Relaxed structures from a DFT study of HN(CH3)2 adsorbed on Al-terminated γ-TiAl(110)

They can include metastable forms and reference structures, such as a clean host or a free molecule. Learned potentials proposed many of the starting structures, and made any amorphous part.

A slab (Al48C2H7NTi36), relaxed in rev-vdW-DF2 with the first 48 atoms held:
94
Lattice="12.1905 0 0 -4.0635 11.2331 0 0 0 25" pbc="T T F"
Al 0 1.404 6
Al 4.064 1.404 6
Al 8.127 1.404 6
Al 0 4.212 6
Al 4.064 4.212 6
Al 8.127 4.212 6
Al 0 7.021 6
Al 4.064 7.021 6
Al 8.127 7.021 6
Al 0 9.829 6
Al 4.064 9.829 6
Al 8.127 9.829 6
Ti 2.032 0 7.404
Ti 6.095 0 7.404
Ti 10.159 0 7.404
Ti 2.032 2.808 7.404
Ti 6.095 2.808 7.404
Ti 10.159 2.808 7.404
Ti -2.032 5.617 7.404
Ti 2.032 5.617 7.404
Ti 6.095 5.617 7.404
Ti -2.032 8.425 7.404
Ti 2.032 8.425 7.404
Ti 6.095 8.425 7.404
Al 0 1.404 8.808
Al 4.064 1.404 8.808
Al 8.127 1.404 8.808
Al 0 4.212 8.808
Al 4.064 4.212 8.808
Al 8.127 4.212 8.808
Al 0 7.021 8.808
Al 4.064 7.021 8.808
Al 8.127 7.021 8.808
Al 0 9.829 8.808
Al 4.064 9.829 8.808
Al 8.127 9.829 8.808
Ti 2.032 0 10.212
Ti 6.095 0 10.212
Ti 10.159 0 10.212
Ti 2.032 2.808 10.212
Ti 6.095 2.808 10.212
Ti 10.159 2.808 10.212
Ti -2.032 5.617 10.212
Ti 2.032 5.617 10.212
Ti 6.095 5.617 10.212
Ti -2.032 8.425 10.212
Ti 2.032 8.425 10.212
Ti 6.095 8.425 10.212
Al 0 1.404 11.632
Al 4.062 1.401 11.633
Al 8.13 1.408 11.633
Al 0.003 4.218 11.637
Al 4.062 4.208 11.629
Al 8.125 4.22 11.638
Al 0.007 7.021 11.64
Al 4.063 7.021 11.637
Al 8.12 7.02 11.643
Al 0.001 9.826 11.635
Al 4.066 9.833 11.628
Al 8.124 9.822 11.638
Ti 6.091 0.005 13.039
Ti 10.171 0.003 13.039
Ti 2.02 2.804 13.04
Ti 6.105 2.806 13.04
Ti 10.162 2.816 13.045
Ti 2.05 8.426 13.049
Ti -2.039 11.228 13.046
Ti -2.028 5.625 13.058
Ti 2.056 5.62 13.059
Ti 6.063 5.622 13.063
Ti -2.027 8.418 13.057
Ti 6.066 8.42 13.067
Al 4.064 4.179 14.333
Al 4.07 9.859 14.334
Al -0.002 1.404 14.365
Al 4.061 1.398 14.355
Al 8.132 1.409 14.358
Al 0.006 4.218 14.367
Al 8.124 4.219 14.364
Al 0.024 7.022 14.375
Al 8.111 7.02 14.371
Al 0.005 9.83 14.364
Al 8.121 9.821 14.366
Al 4.055 7.04 14.529
N 3.887 6.9 16.627
H 3.317 6.043 16.691
H 5.677 5.788 16.824
H 2.177 8.136 16.776
H 5.826 7.533 17.151
H 3.72 8.923 17.2
C 5.186 6.651 17.295
C 3.138 7.993 17.287
H 5.048 6.466 18.372
H 2.974 7.769 18.353

A slab (Al48C2H7NTi36), relaxed in rev-vdW-DF2 with the first 48 atoms held:
94
Lattice="12.1905 0 0 -4.0635 11.2331 0 0 0 25" pbc="T T F"
Al 0 1.404 6
Al 4.064 1.404 6
Al 8.127 1.404 6
Al 0 4.212 6
Al 4.064 4.212 6
Al 8.127 4.212 6
Al 0 7.021 6
Al 4.064 7.021 6
Al 8.127 7.021 6
Al 0 9.829 6
Al 4.064 9.829 6
Al 8.127 9.829 6
Ti 2.032 0 7.404
Ti 6.095 0 7.404
Ti 10.159 0 7.404
Ti 2.032 2.808 7.404
Ti 6.095 2.808 7.404
Ti 10.159 2.808 7.404
Ti -2.032 5.617 7.404
Ti 2.032 5.617 7.404
Ti 6.095 5.617 7.404
Ti -2.032 8.425 7.404
Ti 2.032 8.425 7.404
Ti 6.095 8.425 7.404
Al 0 1.404 8.808
Al 4.064 1.404 8.808
Al 8.127 1.404 8.808
Al 0 4.212 8.808
Al 4.064 4.212 8.808
Al 8.127 4.212 8.808
Al 0 7.021 8.808
Al 4.064 7.021 8.808
Al 8.127 7.021 8.808
Al 0 9.829 8.808
Al 4.064 9.829 8.808
Al 8.127 9.829 8.808
Ti 2.032 0 10.212
Ti 6.095 0 10.212
Ti 10.159 0 10.212
Ti 2.032 2.808 10.212
Ti 6.095 2.808 10.212
Ti 10.159 2.808 10.212
Ti -2.032 5.617 10.212
Ti 2.032 5.617 10.212
Ti 6.095 5.617 10.212
Ti -2.032 8.425 10.212
Ti 2.032 8.425 10.212
Ti 6.095 8.425 10.212
Al 0 1.401 11.629
Al 4.061 1.409 11.637
Al 8.13 1.412 11.638
Al 0.001 4.214 11.637
Al 4.057 4.212 11.64
Al 8.134 4.213 11.643
Al 0 7.026 11.629
Al 4.063 7.017 11.635
Al 8.129 7.014 11.638
Al 0.002 9.832 11.634
Al 4.064 9.831 11.632
Al 8.124 9.826 11.632
Ti 6.099 0.008 13.046
Ti 10.148 -0.001 13.04
Ti 2.014 5.618 13.049
Ti -2.042 8.429 13.04
Ti 2.044 8.431 13.04
Ti 6.093 8.42 13.044
Ti -2.026 11.228 13.04
Ti 2.008 2.812 13.058
Ti 6.089 2.816 13.058
Ti 10.192 2.816 13.064
Ti -2.004 5.614 13.067
Ti 6.092 5.61 13.057
Al -0.003 1.373 14.334
Al -0.002 7.052 14.333
Al 4.057 1.407 14.367
Al 8.132 1.414 14.364
Al 4.04 4.213 14.375
Al 8.142 4.214 14.371
Al 4.059 7.018 14.364
Al 8.13 7.016 14.366
Al 0.004 9.833 14.358
Al 4.064 9.831 14.364
Al 8.121 9.823 14.357
Al 0.009 4.234 14.529
N 0.174 4.098 16.628
H 0.737 3.238 16.696
H 10.566 3 16.826
H 1.892 5.323 16.774
H 10.429 4.748 17.145
H 0.353 6.122 17.193
C -1.129 3.861 17.294
C 0.929 5.189 17.284
H -0.994 3.681 18.372
H 1.089 4.968 18.352

A slab (Al48C2H7NTi36), relaxed in rev-vdW-DF2 with the first 48 atoms held:
94
Lattice="12.1905 0 0 -4.0635 11.2331 0 0 0 25" pbc="T T F"
Al 0 1.404 6
Al 4.064 1.404 6
Al 8.127 1.404 6
Al 0 4.212 6
Al 4.064 4.212 6
Al 8.127 4.212 6
Al 0 7.021 6
Al 4.064 7.021 6
Al 8.127 7.021 6
Al 0 9.829 6
Al 4.064 9.829 6
Al 8.127 9.829 6
Ti 2.032 0 7.404
Ti 6.095 0 7.404
Ti 10.159 0 7.404
Ti 2.032 2.808 7.404
Ti 6.095 2.808 7.404
Ti 10.159 2.808 7.404
Ti -2.032 5.617 7.404
Ti 2.032 5.617 7.404
Ti 6.095 5.617 7.404
Ti -2.032 8.425 7.404
Ti 2.032 8.425 7.404
Ti 6.095 8.425 7.404
Al 0 1.404 8.808
Al 4.064 1.404 8.808
Al 8.127 1.404 8.808
Al 0 4.212 8.808
Al 4.064 4.212 8.808
Al 8.127 4.212 8.808
Al 0 7.021 8.808
Al 4.064 7.021 8.808
Al 8.127 7.021 8.808
Al 0 9.829 8.808
Al 4.064 9.829 8.808
Al 8.127 9.829 8.808
Ti 2.032 0 10.212
Ti 6.095 0 10.212
Ti 10.159 0 10.212
Ti 2.032 2.808 10.212
Ti 6.095 2.808 10.212
Ti 10.159 2.808 10.212
Ti -2.032 5.617 10.212
Ti 2.032 5.617 10.212
Ti 6.095 5.617 10.212
Ti -2.032 8.425 10.212
Ti 2.032 8.425 10.212
Ti 6.095 8.425 10.212
Al 0.003 1.411 11.638
Al 4.061 1.4 11.628
Al 8.126 1.407 11.635
Al 0.007 4.213 11.643
Al 4.064 4.212 11.637
Al 8.121 4.212 11.64
Al 0.002 7.013 11.638
Al 4.065 7.025 11.629
Al 8.124 7.015 11.637
Al -0.003 9.825 11.633
Al 4.066 9.832 11.633
Al 8.127 9.829 11.632
Ti 10.166 0.005 13.046
Ti 6.077 2.807 13.049
Ti -2.034 8.417 13.045
Ti 2.022 8.427 13.04
Ti 6.107 8.43 13.04
Ti -2.044 11.23 13.039
Ti 2.036 11.228 13.039
Ti 2.061 2.813 13.067
Ti 10.154 2.815 13.057
Ti 2.064 5.611 13.063
Ti 6.071 5.613 13.059
Ti 10.155 5.608 13.058
Al 4.057 1.374 14.333
Al 4.064 7.054 14.333
Al 0.006 1.412 14.367
Al 8.122 1.403 14.364
Al 0.016 4.213 14.371
Al 8.103 4.211 14.376
Al 0.003 7.014 14.364
Al 8.121 7.014 14.367
Al -0.005 9.824 14.358
Al 4.066 9.835 14.355
Al 8.129 9.829 14.365
Al 4.072 4.192 14.529
N 4.242 4.332 16.626
H 4.824 5.18 16.688
H 5.935 3.072 16.776
H 2.467 5.466 16.821
H 4.381 2.307 17.202
H 2.296 3.725 17.153
C 4.976 3.228 17.287
C 2.947 4.599 17.294
H 5.143 3.451 18.353
H 3.088 4.785 18.371

A slab (Al48C2H7NTi36), relaxed in rev-vdW-DF2 with the first 48 atoms held:
94
Lattice="12.1905 0 0 -4.0635 11.2331 0 0 0 25" pbc="T T F"
Al 0 1.404 6
Al 4.064 1.404 6
Al 8.127 1.404 6
Al 0 4.212 6
Al 4.064 4.212 6
Al 8.127 4.212 6
Al 0 7.021 6
Al 4.064 7.021 6
Al 8.127 7.021 6
Al 0 9.829 6
Al 4.064 9.829 6
Al 8.127 9.829 6
Ti 2.032 0 7.404
Ti 6.095 0 7.404
Ti 10.159 0 7.404
Ti 2.032 2.808 7.404
Ti 6.095 2.808 7.404
Ti 10.159 2.808 7.404
Ti -2.032 5.617 7.404
Ti 2.032 5.617 7.404
Ti 6.095 5.617 7.404
Ti -2.032 8.425 7.404
Ti 2.032 8.425 7.404
Ti 6.095 8.425 7.404
Al 0 1.404 8.808
Al 4.064 1.404 8.808
Al 8.127 1.404 8.808
Al 0 4.212 8.808
Al 4.064 4.212 8.808
Al 8.127 4.212 8.808
Al 0 7.021 8.808
Al 4.064 7.021 8.808
Al 8.127 7.021 8.808
Al 0 9.829 8.808
Al 4.064 9.829 8.808
Al 8.127 9.829 8.808
Ti 2.032 0 10.212
Ti 6.095 0 10.212
Ti 10.159 0 10.212
Ti 2.032 2.808 10.212
Ti 6.095 2.808 10.212
Ti 10.159 2.808 10.212
Ti -2.032 5.617 10.212
Ti 2.032 5.617 10.212
Ti 6.095 5.617 10.212
Ti -2.032 8.425 10.212
Ti 2.032 8.425 10.212
Ti 6.095 8.425 10.212
Al 0 1.4 11.628
Al 4.061 1.409 11.637
Al 8.13 1.412 11.638
Al 0.001 4.213 11.637
Al 4.057 4.212 11.64
Al 8.134 4.212 11.644
Al 0 7.025 11.629
Al 4.063 7.017 11.635
Al 8.129 7.014 11.638
Al 0.002 9.832 11.634
Al 4.064 9.83 11.632
Al 8.124 9.825 11.632
Ti 6.099 0.007 13.046
Ti 2.014 5.617 13.049
Ti -2.042 8.428 13.039
Ti 2.044 8.43 13.04
Ti 6.093 8.419 13.044
Ti -2.026 11.228 13.04
Ti 6.084 11.232 13.039
Ti 2.008 2.811 13.058
Ti 6.089 2.815 13.058
Ti 10.192 2.815 13.064
Ti -2.004 5.613 13.067
Ti 6.092 5.609 13.057
Al -0.003 1.371 14.333
Al -0.002 7.051 14.333
Al 4.057 1.406 14.367
Al 8.132 1.413 14.364
Al 4.039 4.212 14.376
Al 8.143 4.213 14.372
Al 4.059 7.018 14.364
Al 8.13 7.015 14.366
Al 0.004 9.832 14.358
Al 4.065 9.831 14.364
Al 8.121 9.822 14.356
Al 0.009 4.232 14.529
N 0.182 4.09 16.626
H 0.767 3.244 16.686
H 10.603 2.946 16.823
H 1.869 5.358 16.774
H 10.423 4.687 17.156
H 0.313 6.115 17.203
C -1.111 3.816 17.296
C 0.912 5.196 17.287
H -0.967 3.631 18.372
H 1.082 4.973 18.352
